Relaxed structures from a DFT study of the reaction O-H* + AlMe3 → O-AlMe2* + CH4 (first ligand exchange) on amorphous Ta2O5 with 4.7 OH per nm²

They can include metastable forms and reference structures, such as a clean host or a free molecule. Learned potentials proposed many of the starting structures, and made any amorphous part.

A slab (AlC3H21O66Ta24), relaxed in r2SCAN+rVV10 with the first 49 atoms held:
115
Lattice="11.1278 0 0 -0.443 11.4116 0 0 0 27.5" pbc="T T F"
H 3.724 9.519 6
H 2.882 7.387 6.176
O 2.842 9.295 6.318
O 2.924 6.495 6.567
H 0.595 9.244 6.573
H 1.854 0.684 7.546
O 0.745 9.534 7.479
H 6.773 5.905 7.679
O 9.882 7.999 7.74
O 7.698 6.181 7.752
O 4.599 10.291 7.785
O 2.536 0.328 8.125
O 4.84 5.154 8.054
Ta 2.679 9.712 8.248
Ta 3.183 6.081 8.387
O 7.596 0.341 8.471
O 9.711 10.951 8.577
H 5.228 4.593 8.747
O 1.61 5.16 8.701
O 10.525 2.332 8.774
O 10.202 5.142 8.752
Ta 9.133 6.652 8.841
O 3.209 7.957 8.753
Ta 5.841 0.005 9.033
O 1.934 2.64 8.963
Ta 10.502 9.309 9.037
O 4.866 1.625 9.154
Ta 9.224 1.087 9.33
Ta 0.371 3.85 9.551
O 7.918 2.576 9.663
O 1.227 9.525 9.707
Ta 3.028 1.444 9.814
O 8.508 8.423 9.819
O 3.427 10.754 9.916
O -0.254 7.551 10.129
O 3.652 5.793 10.381
O 8.093 5.995 10.474
O 5.946 4.169 10.618
O 5.814 10.594 10.649
Ta 7.89 4.029 10.814
O 9.86 3.814 10.904
O 9.649 0.663 11.041
O 5.704 8.032 10.97
O 10.435 9.963 11.014
O 1.763 1.004 11.234
O 3.557 2.826 11.165
O 1.224 3.877 11.188
Ta 7.494 7.897 11.373
O 2.809 8.551 11.393
Ta 4.323 4.607 11.549
Ta 0.799 8.425 11.555
Ta 4.367 9.528 11.574
Ta -0.221 11.405 12.23
O 1.241 6.764 12.427
O 7.704 9.391 12.482
O 3.764 11.181 12.515
O -0.041 2.034 12.562
O 8.004 3.517 12.59
Ta 1.953 2.714 12.716
O 10.219 8.083 12.725
O 0.989 9.985 12.721
O 5.383 5.493 12.874
Ta 10.029 3.586 12.992
O 2.922 4.593 12.957
O 9.98 5.421 12.992
O 7.715 6.806 12.985
O 4.869 9.017 13.326
O 3.577 2.264 13.66
O 9.673 11.109 13.69
O 1.618 0.87 13.777
O 0.8 3.916 13.858
Ta 1.727 5.819 14.032
Ta 3.466 0.363 14.086
Ta 9.646 7.006 14.095
Ta 8.175 10.146 14.19
Ta 6.512 5.919 14.306
O 3.045 7.171 14.251
O 6.658 11.248 14.269
O 9.396 3.161 14.76
O 0.144 6.633 14.93
Ta 4.059 8.544 15.029
O 8.664 8.472 14.97
O 2.885 10.02 14.96
O 8.342 5.662 15.148
O 5.683 7.236 15.189
O 6.293 4.274 15.285
O 4.796 0.759 15.472
O 2.391 5.33 15.832
Ta 8.01 3.742 15.898
Ta 6.496 0.304 16.115
O 7.358 1.995 16.233
O 5.363 9.665 16.16
O 7.97 10.72 16.202
H 1.963 4.696 16.414
H 3.104 6.816 16.647
O 3.518 7.701 16.802
H 5.773 9.136 16.874
H 8.305 10.201 16.938
O 8.594 4.211 17.613
H 6.648 7.19 17.623
O 6.278 0.127 17.983
H 8.444 4.991 18.154
C 6.241 7.841 18.405
H 6.81 8.782 18.373
H 3.369 10.318 18.409
H 5.329 10.934 18.539
Al 4.22 7.848 18.558
H 3.962 5.29 18.863
C 3.521 9.586 19.212
H 2.463 6.1 19.301
C 3.555 6.177 19.362
H 6.539 7.396 19.364
H 2.537 9.46 19.676
H 4.14 10.061 19.985
H 3.811 6.08 20.422

A slab (AlC3H21O66Ta24), relaxed in r2SCAN+rVV10 with the first 49 atoms held:
115
Lattice="11.1278 0 0 -0.443 11.4116 0 0 0 27.5" pbc="T T F"
H 3.724 9.519 6
H 2.882 7.387 6.176
O 2.842 9.295 6.318
O 2.924 6.495 6.567
H 0.595 9.244 6.573
H 1.854 0.684 7.546
O 0.745 9.534 7.479
H 6.773 5.905 7.679
O 9.882 7.999 7.74
O 7.698 6.181 7.752
O 4.599 10.291 7.785
O 2.536 0.328 8.125
O 4.84 5.154 8.054
Ta 2.679 9.712 8.248
Ta 3.183 6.081 8.387
O 7.596 0.341 8.471
O 9.711 10.951 8.577
H 5.228 4.593 8.747
O 1.61 5.16 8.701
O 10.525 2.332 8.774
O 10.202 5.142 8.752
Ta 9.133 6.652 8.841
O 3.209 7.957 8.753
Ta 5.841 0.005 9.033
O 1.934 2.64 8.963
Ta 10.502 9.309 9.037
O 4.866 1.625 9.154
Ta 9.224 1.087 9.33
Ta 0.371 3.85 9.551
O 7.918 2.576 9.663
O 1.227 9.525 9.707
Ta 3.028 1.444 9.814
O 8.508 8.423 9.819
O 3.427 10.754 9.916
O -0.254 7.551 10.129
O 3.652 5.793 10.381
O 8.093 5.995 10.474
O 5.946 4.169 10.618
O 5.814 10.594 10.649
Ta 7.89 4.029 10.814
O 9.86 3.814 10.904
O 9.649 0.663 11.041
O 5.704 8.032 10.97
O 10.435 9.963 11.014
O 1.763 1.004 11.234
O 3.557 2.826 11.165
O 1.224 3.877 11.188
Ta 7.494 7.897 11.373
O 2.809 8.551 11.393
Ta 4.324 4.607 11.55
Ta 0.798 8.425 11.555
Ta 4.367 9.527 11.574
Ta -0.222 11.405 12.23
O 1.241 6.766 12.429
O 7.704 9.392 12.481
O 3.764 11.179 12.515
O -0.041 2.034 12.561
O 8.004 3.516 12.59
Ta 1.953 2.714 12.716
O 10.219 8.083 12.724
O 0.989 9.986 12.721
O 5.383 5.494 12.874
Ta 10.03 3.586 12.991
O 2.923 4.592 12.958
O 9.98 5.422 12.991
O 7.714 6.807 12.985
O 4.869 9.015 13.326
O 3.577 2.263 13.659
O 9.672 11.109 13.689
O 1.617 0.87 13.777
O 0.8 3.916 13.857
Ta 1.728 5.818 14.033
Ta 3.465 0.361 14.086
Ta 9.646 7.006 14.094
Ta 8.175 10.146 14.19
Ta 6.511 5.92 14.307
O 3.047 7.167 14.254
O 6.657 11.246 14.268
O 9.397 3.161 14.759
O 0.143 6.633 14.929
Ta 4.06 8.544 15.029
O 8.665 8.472 14.97
O 2.884 10.018 14.959
O 8.342 5.661 15.147
O 5.684 7.236 15.193
O 6.292 4.274 15.284
O 4.794 0.758 15.472
O 2.385 5.328 15.836
Ta 8.011 3.741 15.896
Ta 6.495 0.304 16.113
O 7.355 1.995 16.228
O 5.362 9.666 16.159
O 7.97 10.722 16.201
H 1.948 4.7 16.417
H 3.104 6.818 16.653
O 3.517 7.703 16.806
H 5.765 9.139 16.88
H 8.307 10.205 16.938
O 8.596 4.206 17.612
H 6.635 7.171 17.652
O 6.281 0.128 17.982
H 8.441 4.976 18.165
H 6.82 8.787 18.345
C 6.236 7.856 18.409
H 3.365 10.342 18.388
H 5.329 10.935 18.535
Al 4.215 7.87 18.559
H 3.97 5.315 18.907
C 3.507 9.612 19.195
H 2.47 6.125 19.342
C 3.561 6.209 19.392
H 6.524 7.443 19.385
H 2.516 9.483 19.643
H 4.112 10.09 19.977
H 3.826 6.132 20.452

A slab (AlC3H21O66Ta24), relaxed in r2SCAN+rVV10 with the first 49 atoms held:
115
Lattice="11.1278 0 0 -0.443 11.4116 0 0 0 27.5" pbc="T T F"
H 3.724 9.519 6
H 2.882 7.387 6.176
O 2.842 9.295 6.318
O 2.924 6.495 6.567
H 0.595 9.244 6.573
H 1.854 0.684 7.546
O 0.745 9.534 7.479
H 6.773 5.905 7.679
O 9.882 7.999 7.74
O 7.698 6.181 7.752
O 4.599 10.291 7.785
O 2.536 0.328 8.125
O 4.84 5.154 8.054
Ta 2.679 9.712 8.248
Ta 3.183 6.081 8.387
O 7.596 0.341 8.471
O 9.711 10.951 8.577
H 5.228 4.593 8.747
O 1.61 5.16 8.701
O 10.525 2.332 8.774
O 10.202 5.142 8.752
Ta 9.133 6.652 8.841
O 3.209 7.957 8.753
Ta 5.841 0.005 9.033
O 1.934 2.64 8.963
Ta 10.502 9.309 9.037
O 4.866 1.625 9.154
Ta 9.224 1.087 9.33
Ta 0.371 3.85 9.551
O 7.918 2.576 9.663
O 1.227 9.525 9.707
Ta 3.028 1.444 9.814
O 8.508 8.423 9.819
O 3.427 10.754 9.916
O -0.254 7.551 10.129
O 3.652 5.793 10.381
O 8.093 5.995 10.474
O 5.946 4.169 10.618
O 5.814 10.594 10.649
Ta 7.89 4.029 10.814
O 9.86 3.814 10.904
O 9.649 0.663 11.041
O 5.704 8.032 10.97
O 10.435 9.963 11.014
O 1.763 1.004 11.234
O 3.557 2.826 11.165
O 1.224 3.877 11.188
Ta 7.494 7.897 11.373
O 2.809 8.551 11.393
Ta 4.33 4.614 11.554
Ta 0.8 8.432 11.55
Ta 4.372 9.519 11.581
Ta -0.221 11.406 12.229
O 1.219 6.762 12.41
O 7.712 9.404 12.461
O 3.769 11.177 12.516
O -0.038 2.032 12.557
O 8.009 3.499 12.583
Ta 1.958 2.709 12.71
O 10.207 8.093 12.727
O 0.991 9.986 12.723
O 5.372 5.518 12.887
Ta 10.038 3.591 12.977
O 2.925 4.578 12.956
O 9.946 5.429 12.991
O 7.678 6.821 13.001
O 4.848 8.991 13.331
O 3.585 2.261 13.658
O 9.684 11.111 13.69
O 1.622 0.871 13.772
O 0.796 3.926 13.837
Ta 1.731 5.823 14.004
Ta 3.466 0.364 14.081
Ta 9.639 7.013 14.093
O 3.106 7.112 14.167
Ta 8.182 10.146 14.177
Ta 6.475 5.947 14.342
O 6.653 11.228 14.251
O 9.41 3.161 14.747
O 0.144 6.639 14.906
Ta 4.022 8.514 15.044
O 8.606 8.46 14.952
O 2.902 10.023 14.954
O 6.272 4.276 15.249
O 8.32 5.665 15.153
O 5.616 7.204 15.321
O 4.796 0.752 15.48
O 2.334 5.352 15.837
Ta 8.012 3.749 15.857
Ta 6.501 0.308 16.094
H 0.483 9.631 16.135
O 7.349 2.01 16.179
O 5.358 9.651 16.153
O 7.979 10.738 16.184
H 1.785 4.86 16.454
H 2.858 6.841 16.562
O 3.104 7.797 16.693
H 5.952 9.088 16.663
H 8.468 10.338 16.911
H 10.673 8.493 17.111
C 0.32 9.267 17.157
O 8.541 4.193 17.601
H -0.09 10.107 17.734
O 6.299 0.163 17.969
Al 1.971 8.565 18.037
H 3.308 10.76 17.98
H 8.499 3.698 18.422
H 5.184 11.073 18.46
H 1.034 6.234 18.644
C 3.186 9.979 18.739
H 4.163 9.535 18.971
C 1.644 6.979 19.172
H 2.563 6.475 19.49
H 2.82 10.463 19.649
H 1.091 7.225 20.085

A slab (AlC3H21O66Ta24), relaxed in r2SCAN+rVV10 with the first 49 atoms held:
115
Lattice="11.1278 0 0 -0.443 11.4116 0 0 0 27.5" pbc="T T F"
H 3.724 9.519 6
H 2.882 7.387 6.176
O 2.842 9.295 6.318
O 2.924 6.495 6.567
H 0.595 9.244 6.573
H 1.854 0.684 7.546
O 0.745 9.534 7.479
H 6.773 5.905 7.679
O 9.882 7.999 7.74
O 7.698 6.181 7.752
O 4.599 10.292 7.785
O 2.536 0.328 8.125
O 4.84 5.154 8.054
Ta 2.679 9.712 8.248
Ta 3.183 6.081 8.387
O 7.596 0.341 8.471
O 9.711 10.951 8.577
H 5.228 4.592 8.747
O 1.61 5.16 8.701
O 10.525 2.332 8.774
O 10.202 5.142 8.752
Ta 9.133 6.652 8.841
O 3.209 7.957 8.753
Ta 5.841 0.005 9.033
O 1.934 2.64 8.963
Ta 10.502 9.309 9.037
O 4.866 1.625 9.154
Ta 9.224 1.087 9.33
Ta 0.372 3.85 9.551
O 7.918 2.576 9.663
O 1.227 9.526 9.707
Ta 3.028 1.444 9.814
O 8.508 8.423 9.819
O 3.427 10.754 9.916
O -0.254 7.551 10.128
O 3.652 5.792 10.381
O 8.093 5.994 10.474
O 5.946 4.169 10.618
O 5.814 10.594 10.649
Ta 7.89 4.029 10.814
O 9.86 3.814 10.904
O 9.649 0.663 11.041
O 5.704 8.032 10.97
O 10.435 9.963 11.014
O 1.763 1.004 11.234
O 3.557 2.826 11.165
O 1.224 3.877 11.188
Ta 7.494 7.897 11.373
O 2.809 8.551 11.393
Ta 4.33 4.608 11.547
Ta 0.817 8.447 11.537
Ta 4.374 9.523 11.622
Ta 0.244 0.004 12.211
O 1.265 6.727 12.37
O 7.74 9.402 12.462
O 3.766 11.221 12.534
O -0.061 2.033 12.56
O 7.999 3.511 12.586
Ta 1.934 2.721 12.715
O 1.018 9.994 12.699
O 10.285 8.09 12.768
O 2.913 4.618 12.926
O 5.378 5.488 12.901
Ta 10.026 3.597 12.988
O 9.949 5.444 12.972
O 7.705 6.84 13.008
O 4.794 8.99 13.352
O 1.638 0.887 13.737
O 3.544 2.346 13.735
O 9.754 11.095 13.701
O 0.769 3.935 13.808
Ta 1.722 5.861 13.967
Ta 3.496 0.417 14.108
Ta 9.661 7.001 14.105
Ta 8.239 10.158 14.16
O 6.807 11.356 14.208
Ta 6.485 5.957 14.339
O 2.924 7.244 14.367
O 9.396 3.229 14.774
O 0.172 6.558 14.948
O 8.681 8.474 14.974
O 2.913 10.125 15.05
O 8.336 5.709 15.149
H 3.316 4.251 15.228
Ta 3.999 8.583 15.182
O 6.283 4.332 15.338
O 5.599 7.22 15.26
O 4.942 0.809 15.37
O 2.656 4.866 15.583
Ta 8.036 3.815 15.932
Ta 6.613 0.364 16.048
O 5.555 9.712 15.992
O 8.082 10.785 16.162
H 1.915 1.945 16.313
O 7.412 2.057 16.263
H 6.097 9.131 16.536
H -0.141 4.256 16.763
H 3.589 2.061 16.899
O 3.535 8.036 16.927
H 8.471 10.333 16.915
C 2.552 2.319 17.129
Al 2.293 4.276 17.337
H 3.519 7.206 17.422
C 0.371 4.706 17.621
O 8.501 4.318 17.66
H 0.122 5.769 17.673
O 6.33 0.119 17.917
H 9.425 4.537 17.909
H 2.279 1.747 18.022
H 4.533 5.469 17.996
H 5.388 10.868 18.397
H 0.052 4.204 18.543
C 3.592 5.224 18.506
H 3.211 6.14 18.978
H 3.882 4.582 19.345

A slab (H12O66Ta24), relaxed in r2SCAN+rVV10 with the first 49 atoms held:
102
Lattice="11.1278 0 0 -0.443 11.4116 0 0 0 27.5" pbc="T T F"
H 3.724 9.519 6
H 2.882 7.387 6.176
O 2.842 9.295 6.318
O 2.924 6.495 6.567
H 0.595 9.244 6.573
H 1.854 0.684 7.546
O 0.745 9.534 7.479
H 6.773 5.905 7.679
O 9.882 7.999 7.74
O 7.698 6.181 7.752
O 4.599 10.292 7.785
O 2.536 0.328 8.125
O 4.84 5.154 8.054
Ta 2.679 9.712 8.248
Ta 3.183 6.081 8.387
O 7.596 0.341 8.471
O 9.711 10.951 8.577
H 5.228 4.592 8.747
O 1.61 5.16 8.701
O 10.525 2.332 8.774
O 10.202 5.142 8.752
Ta 9.133 6.652 8.841
O 3.209 7.957 8.753
Ta 5.841 0.005 9.033
O 1.934 2.64 8.963
Ta 10.502 9.309 9.037
O 4.866 1.625 9.154
Ta 9.224 1.087 9.33
Ta 0.372 3.85 9.551
O 7.918 2.576 9.663
O 1.227 9.526 9.707
Ta 3.028 1.444 9.814
O 8.508 8.423 9.819
O 3.427 10.754 9.916
O -0.254 7.551 10.128
O 3.652 5.792 10.381
O 8.093 5.994 10.474
O 5.946 4.169 10.618
O 5.814 10.594 10.649
Ta 7.89 4.029 10.814
O 9.86 3.814 10.904
O 9.649 0.663 11.041
O 5.704 8.032 10.97
O 10.435 9.963 11.014
O 1.763 1.004 11.234
O 3.557 2.826 11.165
O 1.224 3.877 11.188
Ta 7.494 7.897 11.373
O 2.809 8.551 11.393
Ta 0.818 8.414 11.546
Ta 4.325 4.611 11.552
Ta 4.375 9.521 11.608
Ta -0.2 11.397 12.215
O 1.226 6.729 12.373
O 7.716 9.406 12.467
O 3.768 11.225 12.507
O -0.048 2.024 12.562
O 8.004 3.508 12.583
Ta 1.942 2.721 12.715
O 10.235 8.099 12.744
O 1.003 9.98 12.717
O 2.917 4.61 12.947
O 5.379 5.505 12.893
Ta 10.04 3.592 12.97
O 9.944 5.437 12.995
O 7.704 6.833 13.007
O 4.828 9.024 13.34
O 3.555 2.316 13.715
O 9.713 11.102 13.696
O 1.636 0.875 13.758
O 0.775 3.93 13.812
Ta 1.74 5.848 14.021
Ta 3.486 0.394 14.08
Ta 9.66 7.013 14.094
O 2.977 7.271 14.194
Ta 8.205 10.157 14.163
Ta 6.487 5.962 14.329
O 6.725 11.317 14.25
O 9.387 3.187 14.746
O 0.164 6.622 14.944
O 8.662 8.483 14.973
O 2.896 10.11 15.033
Ta 3.979 8.561 15.133
O 8.334 5.696 15.17
O 5.629 7.249 15.246
O 6.286 4.311 15.294
O 4.85 0.811 15.454
O 2.472 5.176 15.712
H 3.052 4.419 15.831
Ta 8.03 3.781 15.889
Ta 6.542 0.354 16.075
O 5.433 9.707 16.113
O 8.011 10.758 16.178
O 7.374 2.05 16.277
H 6.087 9.104 16.485
H 3.056 6.896 16.806
O 3.375 7.813 16.778
H 8.424 10.333 16.933
O 8.598 4.254 17.62
H 9.097 5.031 17.882
O 6.341 0.146 17.968
H 5.469 10.835 18.429

A slab (AlC2H17O66Ta24), relaxed in r2SCAN+rVV10 with the first 49 atoms held:
110
Lattice="11.1278 0 0 -0.443 11.4116 0 0 0 27.5" pbc="T T F"
H 3.724 9.519 6
H 2.882 7.387 6.176
O 2.842 9.295 6.318
O 2.924 6.495 6.567
H 0.595 9.244 6.573
H 1.854 0.684 7.546
O 0.745 9.534 7.479
H 6.773 5.905 7.679
O 9.882 7.999 7.74
O 7.698 6.181 7.752
O 4.599 10.291 7.785
O 2.536 0.328 8.125
O 4.84 5.154 8.054
Ta 2.679 9.712 8.248
Ta 3.183 6.081 8.387
O 7.596 0.341 8.471
O 9.711 10.951 8.577
H 5.228 4.593 8.747
O 1.61 5.16 8.701
O 10.525 2.332 8.774
O 10.202 5.142 8.752
Ta 9.133 6.652 8.841
O 3.209 7.957 8.753
Ta 5.841 0.005 9.033
O 1.934 2.64 8.963
Ta 10.502 9.309 9.037
O 4.866 1.625 9.154
Ta 9.224 1.087 9.33
Ta 0.371 3.85 9.551
O 7.918 2.576 9.663
O 1.227 9.525 9.707
Ta 3.028 1.444 9.814
O 8.508 8.423 9.819
O 3.427 10.754 9.916
O -0.254 7.551 10.129
O 3.652 5.793 10.381
O 8.093 5.995 10.474
O 5.946 4.169 10.618
O 5.814 10.594 10.649
Ta 7.89 4.029 10.814
O 9.86 3.814 10.904
O 9.649 0.663 11.041
O 5.704 8.032 10.97
O 10.435 9.963 11.014
O 1.763 1.004 11.234
O 3.557 2.826 11.165
O 1.224 3.877 11.188
Ta 7.494 7.897 11.373
O 2.809 8.551 11.393
Ta 4.335 4.61 11.548
Ta 0.825 8.458 11.52
Ta 4.387 9.513 11.634
Ta 0.231 0.001 12.222
O 1.217 6.707 12.3
O 7.722 9.408 12.464
O 3.76 11.226 12.51
O -0.051 2.029 12.558
O 8.009 3.514 12.584
Ta 1.948 2.703 12.718
O 10.261 8.097 12.74
O 1.005 9.992 12.713
O 5.392 5.492 12.895
Ta 10.044 3.601 12.971
O 2.936 4.592 12.96
O 9.964 5.442 12.988
O 7.711 6.838 13.007
O 4.819 9.013 13.344
O 3.535 2.295 13.734
O 9.704 11.107 13.697
O 1.616 0.865 13.753
O 0.792 3.929 13.817
Ta 1.722 5.876 13.893
Ta 3.467 0.353 14.09
Ta 9.668 7.022 14.092
O 3.001 7.213 14.14
Ta 8.195 10.161 14.164
O 6.715 11.315 14.246
Ta 6.495 5.959 14.339
O 9.395 3.192 14.746
O 0.196 6.637 14.904
O 8.668 8.486 14.966
O 2.875 10.072 15.025
O 8.35 5.696 15.156
Ta 3.947 8.505 15.202
O 6.302 4.323 15.312
O 5.615 7.231 15.265
O 4.831 0.787 15.45
H 3.006 4.398 15.726
O 2.455 5.188 15.771
Ta 8.053 3.784 15.905
Ta 6.53 0.353 16.074
O 5.415 9.693 16.106
O 7.993 10.747 16.178
O 7.366 2.05 16.254
H 6.078 9.103 16.484
O 3.272 7.751 16.732
H 8.402 10.318 16.934
Al 2.694 6.159 17.359
H 0.207 6.83 17.534
O 8.67 4.252 17.607
H 5.09 5.278 17.7
H 9.337 4.885 17.896
O 6.331 0.15 17.959
C 0.901 6.273 18.171
C 4.161 5.233 18.278
H 0.505 5.257 18.3
H 3.949 4.172 18.452
H 5.479 10.853 18.458
H 0.896 6.743 19.158
H 4.38 5.666 19.259

A slab (AlC2H17O66Ta24), relaxed in r2SCAN+rVV10 with the first 49 atoms held:
110
Lattice="11.1278 0 0 -0.443 11.4116 0 0 0 27.5" pbc="T T F"
H 3.724 9.519 6
H 2.882 7.387 6.176
O 2.842 9.295 6.318
O 2.924 6.495 6.567
H 0.595 9.244 6.573
H 1.854 0.684 7.546
O 0.745 9.534 7.479
H 6.773 5.905 7.679
O 9.882 7.999 7.74
O 7.698 6.181 7.752
O 4.599 10.291 7.785
O 2.536 0.328 8.125
O 4.84 5.154 8.054
Ta 2.679 9.712 8.248
Ta 3.183 6.081 8.387
O 7.596 0.341 8.471
O 9.711 10.951 8.577
H 5.228 4.593 8.747
O 1.61 5.16 8.701
O 10.525 2.332 8.774
O 10.202 5.142 8.752
Ta 9.133 6.652 8.841
O 3.209 7.957 8.753
Ta 5.841 0.005 9.033
O 1.934 2.64 8.963
Ta 10.502 9.309 9.037
O 4.866 1.625 9.154
Ta 9.224 1.087 9.33
Ta 0.371 3.85 9.551
O 7.918 2.576 9.663
O 1.227 9.525 9.707
Ta 3.028 1.444 9.814
O 8.508 8.423 9.819
O 3.427 10.754 9.916
O -0.254 7.551 10.129
O 3.652 5.793 10.381
O 8.093 5.995 10.474
O 5.946 4.169 10.618
O 5.814 10.594 10.649
Ta 7.89 4.029 10.814
O 9.86 3.814 10.904
O 9.649 0.663 11.041
O 5.704 8.032 10.97
O 10.435 9.963 11.014
O 1.763 1.004 11.234
O 3.557 2.826 11.165
O 1.224 3.877 11.188
Ta 7.494 7.897 11.373
O 2.809 8.551 11.393
Ta 4.318 4.608 11.555
Ta 0.8 8.402 11.573
Ta 4.361 9.529 11.575
Ta -0.2 11.404 12.206
O 1.297 6.799 12.499
O 7.704 9.395 12.481
O 3.775 11.197 12.5
O -0.061 2.028 12.551
O 7.991 3.506 12.584
Ta 1.927 2.739 12.716
O 10.231 8.075 12.742
O 1.011 9.99 12.703
O 2.903 4.634 12.95
O 5.372 5.507 12.885
Ta 10.015 3.573 12.997
O 9.956 5.416 12.975
O 7.705 6.813 12.991
O 4.838 9.013 13.345
O 3.547 2.307 13.662
O 9.737 11.081 13.705
O 1.61 0.886 13.766
O 0.763 3.917 13.839
Ta 3.457 0.388 14.06
Ta 1.766 5.822 14.132
Ta 9.655 6.97 14.097
Ta 8.24 10.132 14.172
O 6.755 11.35 14.192
Ta 6.504 5.934 14.316
O 2.942 7.223 14.613
O 9.35 3.135 14.758
O 0.129 6.574 14.969
O 8.686 8.459 14.959
O 2.882 10.083 14.964
Ta 4.112 8.634 15.105
O 8.327 5.654 15.154
O 5.683 7.264 15.198
O 6.273 4.262 15.262
O 4.82 0.855 15.399
O 2.378 4.983 15.771
Ta 7.969 3.712 15.905
Ta 6.508 0.282 15.958
H 2.207 4.08 16.046
O 7.995 10.687 16.149
O 5.316 9.847 16.154
O 7.335 1.989 16.363
H 8.136 10.043 16.853
O 3.879 8.17 17.072
H 3.424 7.389 17.397
H 7.219 7.98 17.484
O 8.51 4.271 17.618
H 8.595 5.178 17.927
O 5.949 11.289 17.929
Al 5.125 9.4 18.011
C 6.708 8.281 18.408
H 6.647 0.457 18.65
H 6.422 7.354 18.919
H 3.054 10.604 18.955
H 7.444 8.771 19.055
C 3.825 9.951 19.38
H 3.298 9.099 19.821
H 4.282 10.506 20.206

A slab (AlC2H17O66Ta24), relaxed in r2SCAN+rVV10 with the first 49 atoms held:
110
Lattice="11.1278 0 0 -0.443 11.4116 0 0 0 27.5" pbc="T T F"
H 3.724 9.519 6
H 2.882 7.387 6.176
O 2.842 9.295 6.318
O 2.924 6.495 6.567
H 0.595 9.244 6.573
H 1.854 0.684 7.546
O 0.745 9.534 7.479
H 6.773 5.905 7.679
O 9.882 7.999 7.74
O 7.698 6.181 7.752
O 4.599 10.292 7.785
O 2.536 0.328 8.125
O 4.84 5.154 8.054
Ta 2.679 9.712 8.248
Ta 3.183 6.081 8.387
O 7.596 0.341 8.471
O 9.711 10.951 8.577
H 5.228 4.592 8.747
O 1.61 5.16 8.701
O 10.525 2.332 8.774
O 10.202 5.142 8.752
Ta 9.133 6.652 8.841
O 3.209 7.957 8.753
Ta 5.841 0.005 9.033
O 1.934 2.64 8.963
Ta 10.502 9.309 9.037
O 4.866 1.625 9.154
Ta 9.224 1.087 9.33
Ta 0.372 3.85 9.551
O 7.918 2.576 9.663
O 1.227 9.526 9.707
Ta 3.028 1.444 9.814
O 8.508 8.423 9.819
O 3.427 10.754 9.916
O -0.254 7.551 10.128
O 3.652 5.792 10.381
O 8.093 5.994 10.474
O 5.946 4.169 10.618
O 5.814 10.594 10.649
Ta 7.89 4.029 10.814
O 9.86 3.814 10.904
O 9.649 0.663 11.041
O 5.704 8.032 10.97
O 10.435 9.963 11.014
O 1.763 1.004 11.234
O 3.557 2.826 11.165
O 1.224 3.877 11.188
Ta 7.494 7.897 11.373
O 2.809 8.551 11.393
Ta 4.335 4.611 11.549
Ta 0.825 8.458 11.52
Ta 4.387 9.514 11.634
Ta 0.231 0.001 12.221
O 1.216 6.706 12.299
O 7.723 9.408 12.463
O 3.76 11.227 12.511
O -0.052 2.029 12.56
O 8.009 3.514 12.584
Ta 1.948 2.703 12.718
O 10.261 8.097 12.74
O 1.003 9.991 12.714
O 5.392 5.492 12.896
Ta 10.044 3.601 12.971
O 2.936 4.592 12.96
O 9.962 5.442 12.988
O 7.711 6.837 13.007
O 4.819 9.015 13.345
O 3.533 2.296 13.737
O 9.705 11.107 13.697
O 1.615 0.866 13.754
O 0.791 3.929 13.817
Ta 1.724 5.876 13.893
Ta 3.467 0.353 14.091
Ta 9.668 7.022 14.092
O 2.999 7.215 14.139
Ta 8.195 10.16 14.163
O 6.715 11.313 14.245
Ta 6.494 5.96 14.34
O 9.395 3.193 14.746
O 0.196 6.636 14.904
O 8.669 8.486 14.966
O 2.871 10.073 15.026
O 8.35 5.697 15.157
Ta 3.945 8.507 15.203
O 6.302 4.324 15.314
O 5.612 7.23 15.266
O 4.831 0.787 15.45
H 3.009 4.391 15.719
O 2.464 5.186 15.766
Ta 8.054 3.785 15.905
Ta 6.53 0.354 16.073
O 5.413 9.693 16.108
O 7.992 10.748 16.177
O 7.367 2.049 16.251
H 6.075 9.103 16.487
O 3.268 7.751 16.73
H 8.402 10.321 16.934
Al 2.704 6.153 17.357
H 0.196 6.736 17.517
O 8.669 4.251 17.608
H 5.115 5.307 17.686
H 9.351 4.864 17.907
O 6.332 0.151 17.959
C 0.914 6.236 18.175
H 0.562 5.21 18.345
C 4.189 5.247 18.268
H 3.998 4.183 18.448
H 5.478 10.855 18.458
H 0.891 6.745 19.142
H 4.405 5.688 19.247
